Relaxed crystal structures

HfTcP (P-62m), relaxed in r2SCAN:
{"group": "P-62m", "cell": {"a": 6.703, "c": 3.494}, "sites": [["Hf", "3f", 0.4073, 0, 0], ["Tc", "3g", 0.7543, 0, 0.5], ["P", "1a", 0, 0, 0], ["P", "2d", "1/3", "2/3", 0.5]]}

HfCoGa (P-62m), relaxed in r2SCAN:
{"group": "P-62m", "cell": {"a": 6.967, "c": 3.228}, "sites": [["Hf", "3f", 0.398, 0, 0], ["Ga", "3g", 0.733, 0, 0.5], ["Co", "1a", 0, 0, 0], ["Co", "2d", "1/3", "2/3", 0.5]]}

Hf3Ru3Ge2P (P-62m), relaxed in r2SCAN:
{"group": "P-62m", "cell": {"a": 6.646, "c": 3.705}, "sites": [["Hf", "3f", 0.4086, 0, 0], ["Ru", "3g", 0.7624, 0, 0.5], ["P", "1a", 0, 0, 0], ["Ge", "2d", "1/3", "2/3", 0.5]]}

Hf3NiCu2Al3 (P-62m), relaxed in r2SCAN:
{"group": "P-62m", "cell": {"a": 6.449, "c": 3.953}, "sites": [["Hf", "3f", 0.4128, 0, 0], ["Al", "3g", 0.7567, 0, 0.5], ["Ni", "1a", 0, 0, 0], ["Cu", "2d", "1/3", "2/3", 0.5]]}

Hf3NiPd2Al3 (P-62m), relaxed in r2SCAN:
{"group": "P-62m", "cell": {"a": 7.071, "c": 3.469}, "sites": [["Hf", "3f", 0.3966, 0, 0], ["Al", "3g", 0.755, 0, 0.5], ["Ni", "1a", 0, 0, 0], ["Pd", "2d", "1/3", "2/3", 0.5]]}

Hf3Ni2CuAl3 (P-62m), relaxed in r2SCAN:
{"group": "P-62m", "cell": {"a": 6.783, "c": 3.537}, "sites": [["Hf", "3f", 0.4115, 0, 0], ["Al", "3g", 0.7484, 0, 0.5], ["Cu", "1a", 0, 0, 0], ["Ni", "2d", "1/3", "2/3", 0.5]]}

Hf3NiCu2Ga3 (P-62m), relaxed in r2SCAN:
{"group": "P-62m", "cell": {"a": 6.443, "c": 3.892}, "sites": [["Hf", "3f", 0.4123, 0, 0], ["Ga", "3g", 0.7527, 0, 0.5], ["Ni", "1a", 0, 0, 0], ["Cu", "2d", "1/3", "2/3", 0.5]]}

Hf3Ni2CuGa3 (P-62m), relaxed in r2SCAN:
{"group": "P-62m", "cell": {"a": 6.741, "c": 3.519}, "sites": [["Hf", "3f", 0.4088, 0, 0], ["Ga", "3g", 0.7408, 0, 0.5], ["Cu", "1a", 0, 0, 0], ["Ni", "2d", "1/3", "2/3", 0.5]]}

Hf3CoCu2Al3 (P-62m), relaxed in r2SCAN:
{"group": "P-62m", "cell": {"a": 6.402, "c": 4.001}, "sites": [["Hf", "3f", 0.4079, 0, 0], ["Al", "3g", 0.7586, 0, 0.5], ["Co", "1a", 0, 0, 0], ["Cu", "2d", "1/3", "2/3", 0.5]]}

Hf3Pd2CuAl3 (P-62m), relaxed in r2SCAN:
{"group": "P-62m", "cell": {"a": 7.062, "c": 3.525}, "sites": [["Hf", "3f", 0.3983, 0, 0], ["Al", "3g", 0.7515, 0, 0.5], ["Cu", "1a", 0, 0, 0], ["Pd", "2d", "1/3", "2/3", 0.5]]}
